Relaxed structures from a DFT study of interstitial O in SiO2 (P3221)

They can include metastable forms and reference structures, such as a clean host or a free molecule. Learned potentials proposed many of the starting structures, and made any amorphous part.

A periodic cell (O97Si48, charge -2), relaxed in DD-r2SCAN (41.7% exact exchange):
145
Lattice="-12.2604 4.2471 0 -2.4521 -12.7414 0 7.3562 4.2471 10.7833" pbc="T T T"
Si -8.556 -6.253 0.03
Si -8.545 2.232 0.016
O -2.244 -6.16 0.577
O -9.609 -1.732 0.638
O -7.114 -6.04 0.679
O -4.695 -1.713 0.668
O -7.122 2.488 0.685
O -11.996 2.599 0.749
O -4.735 -10.2 0.793
O -12.043 -5.992 0.755
O -2.208 -2.364 0.994
O -2.23 -10.93 1.129
O -4.668 -6.83 1.084
O -12.02 -2.54 1.106
O -7.156 -2.47 1.075
O -9.573 1.749 1.142
O -4.682 1.717 1.093
O -9.575 -6.693 1.178
Si -1.213 -6.548 1.724
Si -3.614 -2.211 1.729
Si -3.644 -10.717 1.82
Si -6.061 -6.539 1.781
Si -8.583 -2.24 1.756
Si -10.984 2.02 1.842
Si -6.087 1.963 1.791
Si -11.007 -6.469 1.859
O -9.082 -3.614 2.4
O -4.086 -3.604 2.352
O -6.627 0.604 2.425
O -11.456 -7.857 2.518
O -6.602 -7.866 2.489
O -1.671 -7.884 2.471
O 0.745 -3.602 2.454
O -1.677 0.644 2.475
O -1.116 -5.375 2.821
O -5.892 -5.402 2.894
O -8.483 -1.14 2.904
O -3.509 -1.14 2.911
O -5.96 3.065 2.945
O -3.515 -9.644 3.007
O -10.887 -5.364 3.017
O 1.434 -1.151 3.015
Si -4.978 -4.25 3.519
Si -7.506 -8.548 3.618
Si -2.57 -8.522 3.624
Si -9.898 -4.257 3.625
Si -0.185 -4.304 3.56
Si -7.515 -0.064 3.587
Si -2.607 -0.016 3.592
Si -9.879 4.205 3.673
O -5.9 -3.173 4.215
O -1.112 -3.176 4.223
O -8.445 -7.462 4.305
O -3.475 -7.396 4.304
O -8.427 1.056 4.262
O -3.552 1.066 4.286
O -10.731 -3.139 4.383
O 1.476 1.08 4.364
O -8.878 -4.951 4.635
O -3.987 -4.869 4.615
O -6.547 -0.759 4.625
O -1.618 -9.161 4.739
O 0.71 -4.972 4.693
O -1.672 -0.675 4.709
O -4.113 3.551 4.741
O -8.934 3.532 4.765
Si -8.471 -6.286 5.397
Si -3.515 -6.193 5.357
Si -6.13 -2.096 5.404
Si -1.185 -2.05 5.357
Si -8.486 2.136 5.439
Si -3.633 2.19 5.428
Si 1.348 2.247 5.448
Si 1.367 -6.221 5.481
O -7.019 -6.14 6.042
O -2.073 -5.956 5.993
O 0.246 -1.816 6.014
O -2.165 2.422 6.028
O -4.691 -1.814 6.077
O -7.066 2.328 6.105
O 2.748 2.543 6.143
O -9.56 -1.537 6.177
O -7.168 -2.711 6.424
O -4.514 -6.563 6.542
O -2.21 -2.501 6.493
O 2.677 -2.508 6.523
O -7.064 6.075 6.535
O 0.305 -6.739 6.577
O -4.614 1.751 6.6
O 0.3 1.785 6.565
Si -1.133 -6.474 7.184
Si -5.958 -6.417 7.2
Si -3.632 -2.245 7.179
Si 1.26 -2.25 7.176
O -7.563 -0.445 7.21
Si -1.154 1.991 7.185
Si -8.394 -1.957 7.304
Si -6.029 2.115 7.315
Si 3.796 2.059 7.261
O 3.132 -7.756 7.642
O -1.735 -7.822 7.802
O -4.058 -3.599 7.9
O 0.713 -3.568 7.886
O -1.621 0.623 7.858
O 3.273 0.678 7.883
O -5.892 3.578 7.976
O -3.792 4.982 7.998
O 1.35 -1.064 8.246
O -1.092 -5.372 8.345
O -5.989 -5.247 8.28
O -3.496 -1.111 8.296
O -1.108 3.138 8.301
O 3.927 3.142 8.417
O -6.392 1.172 8.493
Si -7.513 -0.099 8.825
Si 2.397 -8.346 8.894
O 3.787 -5.795 8.912
Si -4.954 4.403 8.934
Si -5.039 -4.199 9.008
Si -0.187 -4.24 9.02
Si -2.582 -0.002 8.975
Si 2.325 -0.022 8.966
Si -0.174 4.257 8.952
O 1.385 -7.341 9.643
O 3.654 -3.306 9.558
O -3.487 1.138 9.606
O -5.817 5.573 9.59
O -5.922 -3.094 9.699
O -1.138 -3.136 9.682
O 1.409 1.089 9.664
O -1.081 5.355 9.666
O -4.146 -4.913 10.131
O 3.208 -0.766 10.063
O -6.509 -0.586 10.088
O -1.683 -0.644 10.134
O -4.259 3.566 10.107
O 0.771 3.588 10.051
O 5.81 3.797 10.065
O 0.717 -4.868 10.171
Si 3.688 -2.186 10.662
Si -3.678 2.23 10.747
Si 6.244 2.423 10.733
Si 1.277 -6.238 10.78
Si -6.105 -1.929 10.782
Si 1.261 2.244 10.756

A periodic cell (O97Si48), relaxed in r2SCAN:
145
Lattice="-12.2978 4.2601 0 -2.4596 -12.7802 0 7.3787 4.2601 10.8319" pbc="T T T"
Si -6.045 -10.473 0.003
Si -8.547 -6.262 0.018
Si -1.16 -2.009 0.011
Si -13.578 -6.127 0.279
O -2.177 -6.011 0.641
O -9.565 -1.806 0.643
O -4.625 -1.765 0.647
O -7.053 2.542 0.625
O -4.592 -10.209 0.662
O -12.027 -6.021 0.68
O -7.098 -6.019 0.678
O -12.012 2.495 0.674
O -12.03 -2.569 1.146
O -9.519 1.833 1.148
O -9.562 -6.773 1.168
O -4.633 -6.758 1.164
O -7.087 -2.502 1.151
O -2.166 -2.53 1.164
O -4.596 1.799 1.16
O -2.16 -10.698 1.587
Si -11.008 -6.527 1.834
Si -6.082 -6.527 1.828
Si -1.181 -6.545 1.797
Si -8.542 -2.274 1.802
Si -3.62 -2.275 1.807
Si -10.979 2.003 1.809
Si -6.065 2.015 1.792
Si -3.726 -10.636 1.956
O -1.746 -7.919 2.434
O -4.139 -3.66 2.449
O -11.443 0.579 2.417
O -6.6 0.622 2.405
O -11.533 -7.908 2.476
O -6.6 -7.913 2.47
O -9.046 -3.657 2.457
O -1.765 0.708 2.47
O -10.921 -5.409 2.999
O -6 -5.421 3.004
O -1.054 -5.422 2.955
O -3.544 -1.157 2.976
O 1.37 -1.164 3.001
O -8.458 -1.146 2.959
O -6.014 3.108 2.981
O -3.804 -9.517 3.117
Si -7.54 -8.531 3.632
Si -2.679 -8.472 3.639
Si -9.977 -4.263 3.629
Si -0.107 -4.273 3.575
Si -5.083 -4.248 3.621
Si -7.516 0.003 3.588
Si -2.642 0.007 3.628
Si -9.995 4.245 3.647
O -3.496 -7.236 4.245
O -6.032 -3.087 4.208
O -1.025 -3.086 4.167
O -8.459 1.14 4.236
O -8.483 -7.387 4.266
O -10.903 -3.111 4.271
O -3.599 1.102 4.32
O 1.365 1.117 4.305
O -1.624 -0.589 4.73
O -1.731 -9.15 4.758
O -9.033 -4.875 4.789
O 0.794 -4.873 4.774
O -4.171 -4.804 4.837
O -6.559 -0.589 4.75
O -9.041 3.629 4.798
O -4.161 3.626 4.805
Si -1.076 -1.976 5.339
Si -8.535 -6.267 5.43
Si 1.31 -6.251 5.433
Si -6.066 -1.986 5.392
Si -8.515 2.238 5.42
Si 1.288 2.273 5.429
Si -3.604 -6.182 5.45
Si -3.627 2.252 5.457
O -4.595 -1.802 6.035
O 0.379 -1.745 5.993
O -7.07 -6.057 6.069
O -2.157 -5.938 6.111
O -9.548 -1.738 6.108
O -7.051 2.453 6.057
O -2.156 2.497 6.069
O 2.751 2.543 6.055
O -7.088 -2.481 6.532
O -2.072 -2.483 6.496
O -4.599 -6.807 6.561
O 0.291 -6.757 6.579
O 2.795 -2.528 6.597
O 0.307 1.788 6.617
O -7.088 6.039 6.594
O -4.597 1.765 6.652
Si -3.53 -2.309 7.141
Si -6.056 -6.587 7.208
Si -1.154 -6.504 7.243
Si -8.515 -2.259 7.239
Si 1.325 -2.258 7.201
Si -1.161 2.008 7.245
Si 3.748 2.036 7.224
Si -6.075 1.981 7.256
O -3.921 -3.79 7.683
O -1.695 -7.898 7.849
O 0.757 -3.626 7.837
O -9.02 -3.656 7.872
O -6.575 0.597 7.914
O -1.672 0.616 7.874
O 3.229 0.649 7.861
O -4.13 4.822 7.86
O -3.474 -1.228 8.344
O -5.916 -5.473 8.37
O -1.059 -5.423 8.439
O 3.868 -5.427 8.429
O 1.373 -1.134 8.363
O -6.054 3.119 8.402
O -1.11 3.13 8.409
O 3.814 3.159 8.384
Si -4.902 -4.322 8.845
Si 2.321 -8.504 9.036
Si -0.139 -4.242 9.034
Si -2.611 -0.041 9.014
Si 2.295 0.016 9.017
Si -5.079 4.236 9.034
Si -0.16 4.276 9.029
O -5.748 -2.93 9.081
Si -7.532 0.003 9.073
O 1.418 -7.328 9.671
O -1.087 -3.11 9.677
O 3.803 -3.099 9.655
O -3.578 1.085 9.652
O 1.353 1.159 9.655
O -5.983 5.408 9.667
O -1.08 5.442 9.661
O -4.097 -4.817 10.148
O 0.823 -4.825 10.194
O -1.686 -0.62 10.206
O 3.219 -0.601 10.191
O -4.157 3.592 10.192
O 5.668 3.625 10.213
O 0.78 3.662 10.194
O -6.596 -3.222 10.252
O -6.633 -0.546 10.304
Si 3.742 -1.988 10.828
Si -3.641 2.201 10.823
Si 1.296 2.27 10.827
Si -1.135 6.573 10.815

A periodic cell (O97Si48, charge -1, net moment 1 μB), relaxed in r2SCAN:
145
Lattice="-12.2978 4.2601 0 -2.4596 -12.7802 0 7.3787 4.2601 10.8319" pbc="T T T"
Si -8.524 -6.272 0.016
Si -3.592 -6.252 0.006
Si -8.541 2.262 0
Si -6.107 -2.056 0.056
O -4.592 -10.301 0.612
O -11.987 -6.017 0.617
O -2.138 -6.005 0.642
O -9.522 -1.777 0.614
O -7.08 2.498 0.649
O -11.99 2.639 0.561
O -7.066 -6.032 0.666
O -4.66 -1.796 0.712
O -2.14 -11.04 1.141
O -11.989 -2.518 1.129
O -9.568 1.784 1.142
O -4.597 -6.769 1.163
O -9.537 -6.743 1.185
O -7.111 -2.647 1.177
O -2.158 -2.43 1.154
O -4.597 1.798 1.182
Si -11.058 2.016 1.742
Si -3.598 -10.794 1.787
Si -11.009 -6.513 1.808
Si -6.047 -6.521 1.821
Si -1.127 -6.498 1.814
Si -8.558 -2.29 1.808
Si -3.598 -2.254 1.842
Si -6.063 2.024 1.81
O 0.59 -3.608 2.225
O -11.539 -7.908 2.421
O -1.671 -7.902 2.415
O -1.673 0.615 2.443
O -6.572 -7.899 2.472
O -9.168 -3.607 2.496
O -4.066 -3.649 2.506
O -6.543 0.633 2.455
O -3.532 -9.667 2.941
O -8.391 -1.136 2.914
O -10.984 -5.411 2.984
O -5.953 -5.406 2.985
O -1.044 -5.41 2.978
O 1.353 -1.166 2.951
O -3.547 -1.128 3.001
O -6.014 3.151 2.969
Si -7.534 -8.495 3.624
Si -2.596 -8.518 3.582
Si -0.025 -4.294 3.634
Si -7.5 0.009 3.596
Si -2.601 0.018 3.627
Si -10.016 4.244 3.582
Si -5.014 -4.276 3.655
Si -10.112 -4.224 3.661
O 1.506 -4.89 4.078
O -0.929 -2.979 4.106
O -3.548 -7.391 4.229
O -8.469 -7.339 4.247
O 1.338 1.127 4.223
O -8.42 1.168 4.227
O -3.538 1.178 4.248
O -11.089 -3.151 4.322
O -5.97 -3.141 4.285
O -1.675 -9.147 4.751
O -9.127 -4.854 4.788
O -4.091 -4.908 4.823
O -6.574 -0.616 4.761
O -1.679 -0.576 4.808
O -9.074 3.648 4.755
O -4.159 3.662 4.802
O -0.052 -4.956 5.316
Si -3.606 -6.323 5.444
Si -8.564 -6.221 5.414
Si 1.166 -6.133 5.377
Si -6.098 -2.003 5.427
Si -1.121 -2 5.355
Si 1.297 2.247 5.387
Si -8.541 2.268 5.398
Si -3.624 2.277 5.429
O 2.764 2.451 6.017
O -7.105 -5.966 6.053
O -4.656 -1.754 6.103
O -9.644 -1.68 6.065
O 0.287 -1.723 6.102
O -7.09 2.526 6.06
O -2.17 2.514 6.083
O -2.189 -6.202 6.169
O -4.68 -6.828 6.541
O -2.173 -2.56 6.463
O -7.165 -2.475 6.539
O 2.752 -2.499 6.557
O -4.633 1.766 6.584
O 0.3 1.768 6.565
O -7.077 6.023 6.589
O 0.377 -6.914 6.665
Si -6.112 -6.523 7.201
Si -3.587 -2.297 7.184
Si 1.304 -2.255 7.229
Si -8.632 -2.22 7.179
Si -6.097 2.002 7.22
Si -1.149 2.001 7.227
Si 3.75 1.996 7.208
Si -1.075 -6.618 7.272
O 3.185 -7.88 7.825
O -4.114 -3.678 7.831
O -6.62 0.608 7.838
O -4.213 4.884 7.829
O 0.802 -3.628 7.896
O -1.651 0.606 7.858
O 3.253 0.609 7.864
O -1.588 -7.978 7.992
O -5.993 -5.421 8.376
O -1.051 -5.437 8.397
O 3.792 -5.396 8.382
O -3.469 -1.2 8.368
O 1.394 -1.147 8.404
O -6.041 3.103 8.402
O -1.081 3.101 8.407
O 3.778 3.121 8.364
Si 2.254 -8.501 8.983
Si -5.052 -4.272 9.004
Si -0.143 -4.273 9.031
Si -7.55 -0.006 9.011
Si -2.578 -0.026 9.019
Si 2.324 0.002 9.037
Si -5.095 4.253 9.026
Si -0.147 4.228 9.09
O -5.983 -3.114 9.631
O 1.326 -7.374 9.669
O -1.09 -3.138 9.689
O 3.843 -3.101 9.663
O -3.535 1.107 9.651
O 1.385 1.152 9.666
O -6.011 5.393 9.698
O -1.092 5.398 9.673
O -4.11 3.618 10.134
O 5.664 3.656 10.129
O -4.113 -4.871 10.173
O 0.804 -4.857 10.207
O -6.605 -0.629 10.166
O -1.644 -0.624 10.195
O 3.253 -0.604 10.212
O 0.698 3.596 10.315
Si 1.312 -6.251 10.828
Si -6.065 -2.007 10.805
Si -3.605 2.243 10.807
Si 6.22 2.307 10.811

A periodic cell (O97Si48, charge -2), relaxed in r2SCAN:
145
Lattice="-12.2978 4.2601 0 -2.4596 -12.7802 0 7.3787 4.2601 10.8319" pbc="T T T"
Si -6.093 -10.507 0.002
Si -8.575 -6.262 0.025
Si -13.507 -6.2 0.006
Si -8.564 2.255 0.016
O -2.227 -6.16 0.555
O -9.614 -1.718 0.618
O -12.055 -6.017 0.729
O -7.108 -6.047 0.654
O -4.681 -1.709 0.652
O -7.113 2.512 0.661
O -11.999 2.629 0.737
O -4.72 -10.217 0.779
O -2.182 -2.382 1.032
O -4.653 -6.861 1.113
O -12.032 -2.56 1.127
O -7.153 -2.489 1.102
O -4.667 1.718 1.134
O -2.211 -11.006 1.167
O -9.574 -6.73 1.201
O -9.571 1.744 1.171
Si -1.213 -6.58 1.727
Si -3.619 -2.234 1.743
Si -3.651 -10.771 1.833
Si -6.076 -6.573 1.786
Si -8.607 -2.258 1.762
Si -6.104 1.962 1.802
Si -11.033 -6.51 1.862
Si -11.008 2.018 1.853
O -4.101 -3.656 2.334
O -9.124 -3.655 2.38
O 0.741 -3.641 2.436
O -6.664 0.581 2.406
O -11.491 -7.92 2.504
O -6.634 -7.925 2.467
O -1.683 -7.943 2.451
O -1.705 0.612 2.466
O -5.936 -5.444 2.933
O -1.14 -5.414 2.856
O -8.534 -1.168 2.943
O -3.54 -9.704 3.049
O -10.942 -5.409 3.046
O -3.55 -1.174 2.959
O -6.01 3.056 2.989
O 1.421 -1.179 3.061
Si -5.006 -4.268 3.531
Si -7.543 -8.574 3.634
Si -2.588 -8.551 3.637
Si -9.948 -4.272 3.632
Si -0.197 -4.316 3.573
Si -7.553 -0.066 3.601
Si -2.638 -0.023 3.617
Si -9.915 4.215 3.693
O -5.94 -3.16 4.195
O -1.139 -3.167 4.216
O -8.491 -7.461 4.302
O -3.509 -7.402 4.292
O -8.482 1.071 4.261
O -3.593 1.082 4.298
O -10.808 -3.135 4.363
O 1.465 1.103 4.36
O 0.709 -4.954 4.737
O -8.912 -4.929 4.675
O -4.009 -4.856 4.661
O -6.563 -0.731 4.66
O -1.622 -9.155 4.782
O -1.684 -0.651 4.759
O -8.957 3.571 4.814
O -4.125 3.593 4.78
Si -8.487 -6.287 5.418
Si -3.521 -6.206 5.377
Si -6.141 -2.095 5.421
Si -1.181 -2.049 5.382
Si 1.372 -6.235 5.496
Si -8.502 2.148 5.464
Si -3.633 2.213 5.458
Si 1.366 2.269 5.472
O -7.007 -6.14 6.036
O -2.054 -5.97 5.994
O 0.279 -1.817 6.014
O -2.135 2.444 6.028
O -4.674 -1.814 6.074
O -7.051 2.319 6.103
O 2.793 2.567 6.145
O -9.559 -1.549 6.166
O -7.164 -2.748 6.457
O 0.331 -6.769 6.626
O -4.498 -6.601 6.593
O -2.184 -2.523 6.55
O 2.719 -2.524 6.584
O 0.336 1.786 6.619
O -7.049 6.09 6.592
O -4.588 1.769 6.669
Si -1.132 -6.504 7.214
Si -5.968 -6.45 7.227
Si -3.635 -2.264 7.209
Si 1.272 -2.268 7.209
O -7.559 -0.457 7.242
Si -1.145 1.99 7.217
Si -8.411 -1.978 7.332
Si 3.82 2.06 7.295
Si -6.038 2.117 7.357
O -9.156 -3.545 7.666
O -1.742 -7.875 7.815
O -4.075 -3.64 7.913
O 0.716 -3.612 7.898
O -1.626 0.597 7.866
O 3.278 0.657 7.893
O -5.96 3.597 8.026
O -3.811 4.961 8.004
O -6.026 -5.289 8.34
O 1.327 -1.081 8.303
O -1.119 -5.406 8.401
O -3.53 -1.129 8.353
O -1.129 3.129 8.363
O 3.922 3.136 8.481
O -6.392 1.166 8.551
Si 2.392 -8.368 8.942
Si -7.546 -0.098 8.872
O 3.765 -5.813 8.952
Si -5.067 -4.213 9.048
Si -2.6 0 9.01
Si 2.317 -0.016 9.004
Si -0.186 4.274 8.995
Si -4.989 4.425 8.972
Si -0.198 -4.255 9.058
O 3.64 -3.291 9.578
O -3.513 1.165 9.621
O -5.849 5.624 9.613
O 1.355 -7.35 9.672
O -5.973 -3.085 9.707
O -1.162 -3.125 9.696
O 1.388 1.122 9.677
O -1.109 5.4 9.681
O 3.206 -0.734 10.136
O 0.767 3.639 10.13
O 5.817 3.845 10.146
O -4.166 -4.89 10.208
O 0.711 -4.856 10.241
O -6.568 -0.573 10.184
O -1.693 -0.617 10.199
O -4.287 3.605 10.175
Si 3.702 -2.176 10.71
Si -3.684 2.25 10.793
Si 1.271 2.266 10.806
Si 6.272 2.449 10.791
